Relaxed structures from a DFT study of Si on Mo's site in free-standing monolayer 2H-MoSe2

They can include metastable forms and reference structures, such as a clean host or a free molecule. Learned potentials proposed many of the starting structures, and made any amorphous part.

A slab (Mo35Se72Si, charge +2), relaxed in r2SCAN+rVV10:
108
Lattice="19.822 0 0 -9.911 17.1663 0 0 0 19" pbc="T T F"
Se 0.002 2.145 7.617
Se -1.689 4.892 7.702
Se 1.691 4.893 7.703
Se 3.327 1.852 7.788
Se 6.617 1.894 7.828
Se 9.911 1.9 7.827
Se 13.205 1.893 7.826
Se 16.497 1.85 7.786
Se 4.977 4.776 7.799
Se 8.266 4.764 7.832
Se 11.556 4.764 7.831
Se 14.846 4.775 7.796
Se 6.62 7.638 7.84
Se 9.911 7.629 7.849
Se 13.202 7.638 7.838
Se -3.324 7.665 7.814
Se 0 7.688 7.791
Se 3.325 7.665 7.815
Se -1.661 10.518 7.839
Se 1.661 10.517 7.839
Se -4.973 10.504 7.859
Se 4.973 10.503 7.86
Se 8.266 10.487 7.891
Se 11.555 10.488 7.89
Se 9.911 13.334 7.946
Se -6.659 13.362 7.925
Se -3.324 13.354 7.877
Se 0 13.36 7.85
Se 3.324 13.353 7.877
Se 6.659 13.361 7.925
Se -4.952 16.176 7.866
Se -1.657 16.208 7.854
Se 1.656 16.208 7.853
Se 4.952 16.174 7.864
Se -8.337 16.298 8.095
Se 8.336 16.295 8.092
Mo -1.66 2.969 9.297
Mo 1.659 2.97 9.297
Mo 0 5.739 9.404
Mo 3.311 5.728 9.445
Mo 16.512 5.727 9.443
Mo 6.597 0 9.512
Mo 9.911 0.01 9.503
Mo 13.225 0 9.51
Mo 4.95 2.87 9.458
Mo 8.263 2.852 9.491
Mo 11.56 2.851 9.489
Mo 14.872 2.868 9.455
Mo 6.603 5.718 9.484
Mo 9.911 5.716 9.497
Mo 13.219 5.719 9.481
Mo -1.655 8.593 9.473
Mo 1.655 8.593 9.474
Mo 4.963 8.581 9.502
Mo 8.262 8.562 9.522
Mo 11.561 8.562 9.521
Mo 14.859 8.581 9.499
Mo -3.31 11.438 9.519
Mo 0 11.45 9.504
Mo 3.31 11.438 9.52
Mo 13.218 11.426 9.55
Mo -1.65 14.303 9.518
Mo 1.65 14.303 9.518
Mo 6.604 11.425 9.551
Mo 9.911 11.41 9.578
Mo -4.968 14.302 9.557
Mo 4.968 14.302 9.557
Mo -6.512 17.153 9.569
Mo 6.512 17.151 9.566
Mo 8.288 14.232 9.651
Mo 11.533 14.232 9.651
Si 9.91 16.532 9.933
Se -0.001 1.764 10.778
Se 6.592 1.93 11.146
Se 13.232 1.93 11.144
Se 3.248 1.957 11.088
Se 16.574 1.956 11.086
Se -1.623 4.755 11.066
Se 1.622 4.755 11.068
Se 4.942 4.768 11.126
Se 8.254 4.761 11.148
Se 11.569 4.761 11.146
Se 14.881 4.767 11.122
Se -3.293 7.612 11.13
Se -0.001 7.612 11.109
Se 3.293 7.613 11.132
Se 9.912 1.913 11.161
Se 6.598 7.605 11.165
Se 9.912 7.599 11.177
Se 13.224 7.605 11.163
Se 8.244 10.438 11.21
Se 11.579 10.438 11.209
Se -4.941 10.461 11.187
Se -1.646 10.476 11.159
Se 1.645 10.476 11.16
Se 4.941 10.461 11.188
Se -6.581 13.297 11.247
Se -3.288 13.337 11.187
Se 0 13.347 11.176
Se 3.288 13.337 11.187
Se 6.581 13.296 11.247
Se -4.894 16.202 11.227
Se -1.644 16.222 11.166
Se 1.645 16.222 11.165
Se 4.895 16.202 11.225
Se 9.911 13.252 11.31
Se -8.11 16.154 11.383
Se 8.108 16.153 11.383

A slab (Mo35Se72Si, charge +2, net moment 2 μB), relaxed in r2SCAN+rVV10:
108
Lattice="19.822 0 0 -9.911 17.1663 0 0 0 19" pbc="T T F"
Se 0.007 2.183 7.68
Se -1.678 4.878 7.708
Se 1.681 4.866 7.719
Se 3.341 1.88 7.824
Se 6.621 1.899 7.847
Se 9.91 1.901 7.841
Se 13.207 1.899 7.843
Se 16.501 1.869 7.817
Se 4.974 4.773 7.824
Se 8.265 4.762 7.843
Se 11.556 4.761 7.844
Se 14.847 4.77 7.818
Se 6.617 7.63 7.841
Se 9.909 7.622 7.847
Se 13.202 7.632 7.837
Se -3.323 7.655 7.823
Se 0 7.672 7.81
Se 3.32 7.656 7.821
Se -4.97 10.499 7.85
Se -1.66 10.511 7.834
Se 1.656 10.509 7.837
Se -0.003 13.358 7.848
Se 4.963 10.494 7.85
Se 8.26 10.479 7.872
Se 11.557 10.481 7.872
Se 3.313 13.35 7.868
Se 6.634 13.347 7.894
Se 9.908 13.326 7.908
Se -6.645 13.36 7.895
Se -3.32 13.355 7.868
Se -4.946 16.191 7.862
Se -1.652 16.211 7.856
Se 1.652 16.21 7.859
Se 4.931 16.178 7.853
Se -8.318 16.306 8.034
Se 8.277 16.275 8.035
Mo -1.696 3.013 9.363
Mo 1.713 2.994 9.375
Mo -0.003 5.721 9.427
Mo 9.91 0.006 9.512
Mo 11.56 2.849 9.504
Mo 4.965 2.871 9.491
Mo 8.267 2.855 9.506
Mo 14.868 2.867 9.482
Mo -3.3 5.719 9.46
Mo 3.301 5.733 9.465
Mo 6.607 5.72 9.495
Mo 9.91 5.717 9.504
Mo 13.218 5.722 9.492
Mo -1.659 8.595 9.479
Mo 1.658 8.591 9.48
Mo 4.959 8.581 9.5
Mo 8.261 8.565 9.515
Mo 11.56 8.563 9.514
Mo 14.855 8.582 9.497
Mo -3.31 11.437 9.51
Mo -0.003 11.447 9.502
Mo 3.307 11.436 9.512
Mo 6.599 11.422 9.532
Mo 9.907 11.411 9.55
Mo 13.215 11.43 9.531
Mo -4.968 14.303 9.542
Mo -1.651 14.304 9.516
Mo 1.646 14.3 9.516
Mo 4.96 14.299 9.543
Mo -3.303 17.161 9.519
Mo 3.311 17.163 9.519
Mo 8.27 14.218 9.606
Mo 11.538 14.239 9.603
Mo 6.492 17.146 9.555
Mo -6.519 17.163 9.561
Si 9.897 16.458 9.808
Se -0.006 1.731 10.702
Se 16.568 1.942 11.116
Se 3.273 1.956 11.13
Se -1.627 4.782 11.119
Se 1.631 4.782 11.117
Se 4.947 4.78 11.144
Se 14.876 4.773 11.14
Se -3.301 7.618 11.136
Se -0.002 7.622 11.114
Se 3.298 7.622 11.144
Se 6.606 1.919 11.165
Se 9.912 1.909 11.174
Se 13.226 1.922 11.162
Se 8.257 4.766 11.161
Se 11.566 4.765 11.157
Se 6.601 7.615 11.165
Se 9.91 7.609 11.175
Se 13.219 7.615 11.165
Se 8.245 10.448 11.192
Se 11.573 10.449 11.19
Se -4.948 10.47 11.176
Se -1.651 10.482 11.159
Se 1.645 10.48 11.158
Se 4.942 10.466 11.179
Se -6.593 13.307 11.22
Se -3.297 13.337 11.177
Se -0.004 13.344 11.174
Se 3.289 13.333 11.18
Se 6.581 13.295 11.224
Se -4.903 16.199 11.22
Se -1.642 16.213 11.174
Se 1.643 16.214 11.17
Se 4.893 16.189 11.226
Se 9.91 13.263 11.269
Se -8.142 16.175 11.32
Se 8.116 16.156 11.315

A slab (Mo35Se72Si, charge +2), relaxed in r2SCAN+rVV10:
108
Lattice="19.822 0 0 -9.911 17.1663 0 0 0 19" pbc="T T F"
Se 6.617 1.909 7.842
Se 9.912 1.91 7.835
Se 13.208 1.909 7.842
Se -1.657 4.818 7.806
Se 1.659 4.817 7.806
Se 4.962 4.775 7.842
Se 8.262 4.77 7.842
Se 11.562 4.77 7.843
Se 14.862 4.774 7.842
Se -3.307 7.637 7.842
Se 0.001 7.64 7.849
Se 3.31 7.637 7.841
Se 6.611 7.628 7.835
Se 9.912 7.627 7.843
Se 13.214 7.628 7.835
Se -4.95 10.483 7.842
Se -1.648 10.492 7.836
Se 1.65 10.492 7.836
Se 4.952 10.483 7.841
Se 8.258 10.483 7.842
Se 11.566 10.483 7.842
Se -6.567 13.322 7.806
Se -3.294 13.347 7.849
Se 0.001 13.348 7.836
Se 3.296 13.347 7.849
Se 6.569 13.322 7.806
Se -4.909 16.194 7.806
Se -1.641 16.213 7.841
Se 1.644 16.213 7.841
Se 4.911 16.194 7.805
Se 0.001 1.929 7.912
Se 3.304 1.907 7.854
Se 16.521 1.907 7.854
Se 9.912 13.354 7.854
Se -8.24 16.202 7.913
Se 8.242 16.202 7.913
Si 0.001 0.001 9.489
Mo 9.912 0.009 9.501
Mo 4.966 2.867 9.5
Mo 8.267 2.859 9.501
Mo 11.558 2.858 9.501
Mo 14.859 2.866 9.5
Mo -1.694 2.983 9.5
Mo 1.697 2.982 9.499
Mo -3.297 5.727 9.501
Mo 0.001 5.715 9.5
Mo 3.299 5.728 9.501
Mo 6.61 5.729 9.501
Mo 9.912 5.722 9.501
Mo 13.215 5.729 9.501
Mo -1.657 8.593 9.501
Mo 1.659 8.593 9.501
Mo 4.964 8.579 9.501
Mo 8.255 8.579 9.501
Mo 11.57 8.579 9.501
Mo 14.86 8.579 9.501
Mo -6.599 11.447 9.501
Mo -3.297 11.434 9.501
Mo 0.001 11.444 9.501
Mo 3.299 11.434 9.501
Mo 6.601 11.447 9.5
Mo 9.912 11.434 9.501
Mo -8.175 14.207 9.5
Mo 8.177 14.207 9.5
Mo -4.961 14.309 9.5
Mo -1.639 14.306 9.501
Mo 1.642 14.306 9.501
Mo 4.963 14.309 9.5
Mo -6.48 17.144 9.5
Mo 6.481 17.144 9.5
Mo -3.3 17.158 9.5
Mo 3.303 17.159 9.5
Se 0.001 1.925 11.081
Se 3.303 1.907 11.146
Se 16.522 1.906 11.146
Se 9.912 13.355 11.146
Se -8.243 16.204 11.081
Se 8.245 16.204 11.08
Se 6.616 1.909 11.159
Se 9.912 1.91 11.166
Se 13.208 1.909 11.159
Se -1.656 4.817 11.195
Se 1.659 4.816 11.194
Se 4.962 4.774 11.159
Se 8.262 4.77 11.159
Se 11.562 4.77 11.159
Se 14.862 4.774 11.159
Se -3.307 7.637 11.16
Se 0.001 7.639 11.152
Se 3.31 7.637 11.16
Se 6.611 7.628 11.166
Se 9.912 7.628 11.159
Se 13.214 7.628 11.167
Se -4.95 10.483 11.16
Se -1.648 10.492 11.166
Se 1.65 10.492 11.165
Se 4.953 10.483 11.16
Se 8.258 10.483 11.159
Se 11.566 10.484 11.159
Se -6.567 13.323 11.195
Se -3.294 13.347 11.152
Se 0.001 13.349 11.165
Se 3.297 13.347 11.152
Se 6.57 13.323 11.195
Se -4.91 16.194 11.194
Se -1.642 16.213 11.16
Se 1.644 16.213 11.16
Se 4.912 16.194 11.195

A slab (Mo35Se72Si, charge +2, net moment 4 μB), relaxed in r2SCAN+rVV10:
108
Lattice="19.822 0 0 -9.911 17.1663 0 0 0 19" pbc="T T F"
Se -0.001 2.161 7.673
Se -1.676 4.841 7.731
Se 1.674 4.84 7.732
Se 3.351 1.872 7.834
Se 16.47 1.872 7.834
Se 4.976 4.77 7.83
Se 8.267 4.765 7.85
Se 11.554 4.765 7.849
Se 14.845 4.77 7.83
Se -3.322 7.647 7.827
Se 3.32 7.647 7.827
Se 6.617 7.634 7.843
Se 13.203 7.634 7.843
Se -0.001 7.66 7.816
Se -1.657 10.506 7.842
Se 1.655 10.506 7.842
Se 6.625 1.897 7.856
Se 9.91 1.903 7.854
Se 13.195 1.897 7.856
Se 9.91 7.633 7.857
Se -4.967 10.499 7.862
Se 4.966 10.499 7.862
Se 8.266 10.495 7.882
Se 11.555 10.495 7.882
Se -6.615 13.356 7.892
Se -3.313 13.355 7.882
Se -0.001 13.357 7.86
Se 3.312 13.355 7.882
Se 6.614 13.356 7.892
Se 9.911 13.365 7.939
Se -4.935 16.193 7.879
Se -1.647 16.209 7.868
Se 1.646 16.209 7.868
Se 4.935 16.193 7.879
Se -8.306 16.294 8.087
Se 8.308 16.295 8.088
Mo 1.716 2.96 9.388
Mo 18.105 2.961 9.388
Mo -0.001 5.711 9.435
Mo 9.911 0.005 9.524
Mo 4.971 2.87 9.5
Mo 8.265 2.858 9.515
Mo 11.556 2.858 9.515
Mo 14.85 2.87 9.5
Mo -3.298 5.722 9.47
Mo 3.296 5.722 9.471
Mo 6.61 5.726 9.501
Mo 9.91 5.723 9.511
Mo 13.211 5.726 9.501
Mo -1.658 8.586 9.484
Mo 1.657 8.586 9.484
Mo 4.962 8.578 9.504
Mo 8.254 8.575 9.522
Mo 11.566 8.574 9.522
Mo 14.858 8.578 9.504
Mo -3.302 11.434 9.52
Mo -0.001 11.443 9.51
Mo 3.301 11.434 9.52
Mo 6.606 11.439 9.542
Mo 13.215 11.439 9.542
Mo -1.647 14.303 9.529
Mo 1.646 14.303 9.529
Mo -3.291 17.161 9.535
Mo 3.29 17.161 9.535
Mo 3.414 0.002 9.585
Mo 16.408 0.002 9.584
Mo 9.91 11.433 9.561
Mo 8.215 14.219 9.617
Mo 11.607 14.219 9.617
Mo -4.961 14.302 9.558
Mo 4.959 14.302 9.558
Si 9.914 16.698 9.868
Se 0 1.754 10.809
Se 3.286 1.958 11.149
Se 16.534 1.958 11.148
Se -1.632 4.767 11.122
Se 1.631 4.767 11.122
Se 4.95 4.782 11.149
Se 14.871 4.782 11.149
Se -3.299 7.614 11.144
Se -0.001 7.613 11.117
Se 3.297 7.614 11.144
Se 6.612 1.922 11.178
Se 9.91 1.914 11.183
Se 13.209 1.922 11.177
Se 8.258 4.772 11.168
Se 11.563 4.772 11.168
Se 6.6 7.618 11.173
Se 9.91 7.618 11.178
Se 13.221 7.618 11.173
Se -4.944 10.466 11.181
Se -1.646 10.473 11.166
Se 1.645 10.473 11.166
Se 4.943 10.466 11.181
Se 8.25 10.459 11.201
Se 11.571 10.459 11.201
Se -3.286 13.332 11.19
Se -0.001 13.338 11.185
Se 3.285 13.332 11.19
Se -4.885 16.2 11.24
Se -1.635 16.211 11.19
Se 1.634 16.211 11.19
Se 4.884 16.2 11.24
Se -6.561 13.294 11.251
Se 6.56 13.295 11.251
Se 9.91 13.304 11.262
Se -8.128 16.151 11.327
Se 8.13 16.152 11.324

A slab (Mo35Se72Si, net moment 2 μB), relaxed in r2SCAN+rVV10:
108
Lattice="19.822 0 0 -9.911 17.1663 0 0 0 19" pbc="T T F"
Se 0.001 2.122 7.632
Se -1.679 4.869 7.743
Se 1.68 4.87 7.741
Se 3.333 1.859 7.827
Se 16.491 1.857 7.83
Se 4.968 4.774 7.827
Se 14.855 4.772 7.829
Se -3.319 7.663 7.835
Se 0 7.684 7.813
Se 3.32 7.664 7.834
Se 6.619 1.889 7.852
Se 9.912 1.898 7.855
Se 13.205 1.889 7.855
Se 8.264 4.763 7.852
Se 11.56 4.763 7.853
Se 6.616 7.638 7.859
Se 9.912 7.631 7.87
Se 13.208 7.636 7.86
Se -4.968 10.505 7.877
Se -1.658 10.515 7.857
Se 1.659 10.515 7.857
Se 4.969 10.506 7.877
Se 8.265 10.495 7.905
Se 11.558 10.494 7.905
Se -6.643 13.364 7.931
Se -3.319 13.352 7.894
Se 0.001 13.357 7.87
Se 3.32 13.354 7.895
Se 6.644 13.365 7.933
Se -4.943 16.179 7.88
Se -1.65 16.203 7.87
Se 1.651 16.203 7.871
Se 4.944 16.179 7.882
Se 9.912 13.344 7.957
Se -8.327 16.298 8.101
Se 8.324 16.295 8.1
Mo -1.661 2.953 9.346
Mo 1.663 2.954 9.344
Mo 0.001 5.748 9.429
Mo 9.911 -0.001 9.522
Mo 4.96 2.868 9.484
Mo 8.262 2.854 9.51
Mo 11.562 2.854 9.512
Mo 14.863 2.867 9.487
Mo -3.303 5.741 9.472
Mo 3.305 5.742 9.47
Mo 6.606 5.72 9.501
Mo 9.912 5.715 9.514
Mo 13.218 5.719 9.503
Mo -4.957 8.585 9.517
Mo -1.654 8.596 9.494
Mo 1.655 8.596 9.493
Mo 4.958 8.586 9.516
Mo 8.259 8.569 9.535
Mo 11.565 8.569 9.536
Mo -3.304 11.438 9.534
Mo 0 11.449 9.521
Mo 3.305 11.439 9.535
Mo -1.648 14.302 9.535
Mo 1.648 14.302 9.536
Mo -3.296 17.154 9.53
Mo 3.296 17.154 9.533
Mo -6.6 11.433 9.563
Mo 6.601 11.433 9.563
Mo 9.912 11.417 9.587
Mo 11.556 14.232 9.65
Mo -4.958 14.301 9.57
Mo 4.958 14.301 9.573
Mo -6.502 17.145 9.584
Mo 6.503 17.144 9.587
Mo 8.267 14.232 9.651
Si 9.909 16.572 9.886
Se 0.001 1.726 10.787
Se 3.255 1.962 11.107
Se 16.57 1.961 11.111
Se -1.622 4.759 11.093
Se 1.624 4.76 11.091
Se 4.941 4.772 11.142
Se 14.883 4.771 11.145
Se 0.001 7.618 11.129
Se 6.597 1.92 11.164
Se 9.911 1.91 11.174
Se 13.225 1.92 11.167
Se 8.254 4.762 11.164
Se 11.569 4.762 11.165
Se -3.291 7.621 11.154
Se 3.293 7.621 11.152
Se 6.597 7.61 11.176
Se 9.912 7.606 11.186
Se 13.226 7.609 11.177
Se 8.245 10.449 11.218
Se 11.578 10.449 11.218
Se -4.939 10.467 11.199
Se -1.644 10.478 11.176
Se 1.644 10.478 11.176
Se 4.941 10.467 11.199
Se -3.286 13.336 11.201
Se 0 13.344 11.191
Se 3.286 13.336 11.203
Se -4.887 16.201 11.244
Se -1.639 16.214 11.187
Se 1.638 16.214 11.188
Se 4.887 16.201 11.246
Se -6.575 13.304 11.257
Se 6.576 13.303 11.258
Se 9.912 13.273 11.303
Se -8.124 16.159 11.365
Se 8.123 16.157 11.368

A slab (Mo35Se72Si), relaxed in r2SCAN+rVV10:
108
Lattice="19.822 0 0 -9.911 17.1663 0 0 0 19" pbc="T T F"
Se 0.007 2.105 7.631
Se 1.682 4.821 7.744
Se -1.673 4.887 7.712
Se 16.518 1.834 7.806
Se 3.359 1.881 7.829
Se 6.629 1.892 7.85
Se 9.915 1.899 7.841
Se 13.21 1.885 7.83
Se 4.977 4.769 7.826
Se 8.269 4.765 7.84
Se 11.563 4.764 7.836
Se 14.861 4.768 7.805
Se 6.618 7.638 7.845
Se 13.207 7.64 7.841
Se -3.321 7.663 7.819
Se 0.003 7.675 7.799
Se 3.318 7.655 7.817
Se -1.665 10.515 7.838
Se 1.652 10.51 7.839
Se 4.912 16.157 7.849
Se 9.913 7.635 7.853
Se -4.977 10.517 7.861
Se 4.963 10.499 7.859
Se 8.264 10.499 7.89
Se 11.553 10.504 7.888
Se 3.306 13.343 7.875
Se -6.664 13.399 7.924
Se -3.33 13.364 7.878
Se -0.01 13.356 7.853
Se 6.634 13.357 7.92
Se 9.905 13.36 7.942
Se -4.96 16.204 7.884
Se -1.656 16.205 7.856
Se 1.641 16.2 7.854
Se 8.28 16.268 8.1
Se -8.381 16.392 8.11
Mo -1.61 2.972 9.297
Mo 1.731 2.928 9.393
Mo -0.002 5.737 9.416
Mo 4.98 2.865 9.494
Mo 8.273 2.859 9.502
Mo 11.571 2.852 9.492
Mo 14.876 2.859 9.454
Mo -3.299 5.73 9.452
Mo 3.302 5.743 9.459
Mo 6.616 5.725 9.491
Mo 9.918 5.718 9.499
Mo 13.225 5.719 9.482
Mo -1.655 8.595 9.474
Mo 1.655 8.591 9.476
Mo 4.954 8.582 9.5
Mo 8.261 8.574 9.519
Mo 11.565 8.574 9.517
Mo 14.86 8.59 9.498
Mo -6.611 11.449 9.544
Mo -3.311 11.445 9.516
Mo -0.007 11.445 9.503
Mo 3.298 11.432 9.517
Mo 6.593 11.426 9.547
Mo -1.653 14.304 9.52
Mo 1.64 14.297 9.518
Mo 3.295 17.15 9.511
Mo -3.29 17.157 9.525
Mo -0.003 17.164 9.508
Mo 3.382 0.024 9.581
Mo 9.909 11.429 9.571
Mo 8.259 14.221 9.645
Mo -4.965 14.315 9.558
Mo 4.939 14.293 9.555
Mo 11.524 14.274 9.64
Mo 6.471 17.093 9.555
Si 9.878 16.604 9.923
Se 0.023 1.742 10.798
Se 13.241 1.92 11.141
Se 16.602 1.934 11.05
Se 3.295 1.981 11.147
Se -1.615 4.746 11.077
Se 1.635 4.774 11.09
Se 4.949 4.785 11.132
Se 11.578 4.763 11.145
Se 14.89 4.757 11.12
Se -3.294 7.617 11.13
Se -0.001 7.614 11.11
Se 3.291 7.621 11.14
Se 6.622 1.918 11.164
Se 9.924 1.911 11.159
Se 8.263 4.769 11.154
Se 6.6 7.615 11.161
Se 9.916 7.611 11.17
Se 13.227 7.611 11.157
Se -4.949 10.477 11.178
Se -1.652 10.477 11.157
Se 1.637 10.473 11.158
Se 4.933 10.46 11.183
Se 8.244 10.452 11.202
Se 11.577 10.456 11.2
Se -6.594 13.327 11.235
Se -3.296 13.342 11.186
Se -0.008 13.34 11.174
Se 3.273 13.326 11.187
Se 6.559 13.292 11.244
Se -4.901 16.216 11.228
Se -1.638 16.211 11.177
Se 1.634 16.211 11.168
Se 4.862 16.185 11.235
Se 9.91 13.278 11.297
Se 8.074 16.145 11.359
Se -8.14 16.192 11.369

A slab (Mo35Se72Si, net moment 2 μB), relaxed in r2SCAN+rVV10:
108
Lattice="19.822 0 0 -9.911 17.1663 0 0 0 19" pbc="T T F"
Se 3.335 1.926 7.839
Se 6.625 1.907 7.844
Se 9.916 1.908 7.84
Se 13.211 1.904 7.843
Se -1.649 4.805 7.813
Se 1.667 4.798 7.824
Se 4.965 4.783 7.844
Se 8.266 4.772 7.841
Se 11.567 4.769 7.844
Se 14.869 4.769 7.845
Se -3.304 7.634 7.843
Se 0.004 7.635 7.848
Se 3.307 7.64 7.837
Se 6.611 7.632 7.841
Se 9.914 7.632 7.844
Se 13.217 7.63 7.839
Se -4.951 10.487 7.842
Se -1.651 10.49 7.838
Se 1.647 10.49 7.839
Se 4.947 10.482 7.841
Se 8.255 10.488 7.843
Se 11.565 10.491 7.844
Se -6.574 13.336 7.812
Se -0.002 13.346 7.839
Se 3.289 13.342 7.846
Se 6.563 13.319 7.816
Se -3.297 13.351 7.847
Se -4.923 16.21 7.823
Se -1.64 16.209 7.836
Se 1.641 16.208 7.841
Se 4.906 16.189 7.816
Se 0.013 1.903 7.918
Se 16.524 1.902 7.86
Se 9.91 13.359 7.859
Se -8.257 16.225 7.916
Se 8.227 16.194 7.919
Si 0.035 0.022 9.496
Mo 3.403 0.029 9.498
Mo 9.911 0 9.499
Mo 1.727 2.934 9.499
Mo 4.977 2.873 9.498
Mo 8.272 2.864 9.499
Mo 11.565 2.858 9.5
Mo 14.857 2.862 9.502
Mo -1.683 2.964 9.502
Mo -3.293 5.727 9.5
Mo 0.003 5.721 9.5
Mo 3.304 5.747 9.499
Mo 6.618 5.73 9.499
Mo 9.916 5.724 9.499
Mo 13.219 5.727 9.5
Mo -1.652 8.589 9.499
Mo 1.659 8.59 9.5
Mo 4.956 8.582 9.5
Mo 8.259 8.585 9.5
Mo 11.57 8.584 9.5
Mo 14.865 8.582 9.499
Mo -3.298 11.439 9.499
Mo -0.003 11.442 9.499
Mo 3.296 11.435 9.5
Mo 6.591 11.437 9.501
Mo 9.908 11.435 9.501
Mo -6.597 11.451 9.5
Mo -8.184 14.227 9.5
Mo 8.173 14.216 9.503
Mo -4.955 14.308 9.499
Mo -1.642 14.307 9.499
Mo 1.641 14.301 9.5
Mo 4.942 14.297 9.502
Mo 6.487 17.136 9.503
Mo -3.282 17.152 9.498
Mo 3.29 17.154 9.501
Se 0.014 1.903 11.081
Se 16.524 1.903 11.144
Se 9.911 13.358 11.143
Se -8.257 16.227 11.079
Se 8.229 16.194 11.084
Se 3.336 1.925 11.158
Se 6.625 1.907 11.152
Se 9.915 1.908 11.158
Se 13.21 1.905 11.159
Se -1.648 4.806 11.188
Se 1.667 4.798 11.174
Se 4.965 4.782 11.153
Se 8.266 4.771 11.157
Se 11.567 4.769 11.155
Se 14.868 4.771 11.157
Se -3.304 7.635 11.156
Se 0.004 7.635 11.151
Se 3.307 7.64 11.162
Se 6.611 7.631 11.159
Se 9.915 7.631 11.155
Se 13.217 7.63 11.16
Se -4.951 10.487 11.156
Se -1.651 10.49 11.16
Se 1.646 10.49 11.16
Se 4.946 10.481 11.16
Se 8.255 10.487 11.159
Se 11.566 10.491 11.156
Se -6.572 13.336 11.187
Se -0.003 13.346 11.16
Se 3.287 13.341 11.156
Se 6.563 13.319 11.188
Se -3.296 13.351 11.15
Se -4.923 16.211 11.173
Se -1.641 16.209 11.161
Se 1.639 16.208 11.159
Se 4.905 16.189 11.188

A slab (Mo35Se72Si, charge +1, net moment 1 μB), relaxed in r2SCAN+rVV10:
108
Lattice="19.822 0 0 -9.911 17.1663 0 0 0 19" pbc="T T F"
Se 0.011 2.129 7.626
Se -1.681 4.89 7.707
Se 1.686 4.86 7.725
Se 16.503 1.844 7.793
Se 3.344 1.872 7.815
Se 6.625 1.894 7.838
Se 9.913 1.901 7.834
Se 13.207 1.891 7.827
Se 4.976 4.774 7.815
Se 8.267 4.766 7.835
Se 11.559 4.765 7.833
Se 14.853 4.775 7.8
Se 6.619 7.637 7.843
Se 13.205 7.64 7.839
Se -3.322 7.664 7.817
Se 0.002 7.681 7.797
Se 3.321 7.661 7.817
Se -1.662 10.517 7.838
Se 1.657 10.513 7.84
Se 9.912 7.632 7.851
Se -4.974 10.51 7.86
Se 4.968 10.501 7.86
Se 8.265 10.493 7.889
Se 11.555 10.495 7.888
Se 3.316 13.348 7.876
Se 9.908 13.345 7.942
Se -6.661 13.38 7.922
Se -3.327 13.359 7.876
Se -0.004 13.358 7.852
Se 6.646 13.356 7.92
Se -4.958 16.192 7.872
Se -1.655 16.207 7.854
Se 1.65 16.205 7.853
Se 4.933 16.167 7.856
Se -8.364 16.342 8.093
Se 8.301 16.272 8.091
Mo -1.636 2.969 9.294
Mo 1.692 2.953 9.351
Mo -3.304 5.728 9.447
Mo -0.002 5.738 9.411
Mo 9.911 0.004 9.504
Mo 4.971 2.869 9.478
Mo 8.268 2.857 9.496
Mo 11.566 2.853 9.49
Mo 14.873 2.867 9.453
Mo 3.306 5.738 9.454
Mo 6.611 5.722 9.488
Mo 9.914 5.717 9.497
Mo 13.222 5.72 9.481
Mo -1.655 8.595 9.474
Mo 1.655 8.592 9.477
Mo 4.958 8.582 9.501
Mo 8.261 8.568 9.52
Mo 11.564 8.568 9.518
Mo 14.86 8.586 9.499
Mo -3.31 11.442 9.517
Mo -0.003 11.448 9.503
Mo 3.305 11.436 9.519
Mo 6.599 11.426 9.548
Mo 13.214 11.438 9.545
Mo -1.652 14.305 9.518
Mo 1.646 14.301 9.517
Mo -3.3 17.164 9.517
Mo 3.305 17.16 9.51
Mo 3.389 0 9.576
Mo 9.91 11.418 9.573
Mo 8.272 14.222 9.646
Mo -4.967 14.31 9.556
Mo 4.955 14.298 9.554
Mo 11.528 14.253 9.642
Mo 6.494 17.126 9.559
Si 9.893 16.561 9.918
Se 0.006 1.744 10.786
Se 13.236 1.927 11.141
Se 16.585 1.946 11.067
Se 3.274 1.972 11.116
Se -1.619 4.747 11.072
Se 1.627 4.767 11.084
Se 4.947 4.777 11.131
Se 11.573 4.763 11.145
Se 14.885 4.763 11.121
Se -3.294 7.615 11.13
Se -0.002 7.614 11.11
Se 3.293 7.619 11.138
Se 6.61 1.923 11.156
Se 9.918 1.913 11.158
Se 8.26 4.766 11.151
Se 6.6 7.611 11.163
Se 9.914 7.606 11.173
Se 13.226 7.609 11.16
Se 8.245 10.445 11.205
Se 11.578 10.447 11.203
Se -4.945 10.47 11.181
Se -1.648 10.478 11.158
Se 1.642 10.475 11.159
Se 4.937 10.461 11.185
Se -6.588 13.313 11.239
Se -3.293 13.34 11.184
Se -0.004 13.345 11.174
Se 3.282 13.333 11.186
Se 6.57 13.294 11.245
Se -4.897 16.209 11.227
Se -1.64 16.217 11.17
Se 1.641 16.218 11.166
Se 4.881 16.196 11.227
Se 9.912 13.265 11.301
Se 8.093 16.147 11.367
Se -8.13 16.171 11.374
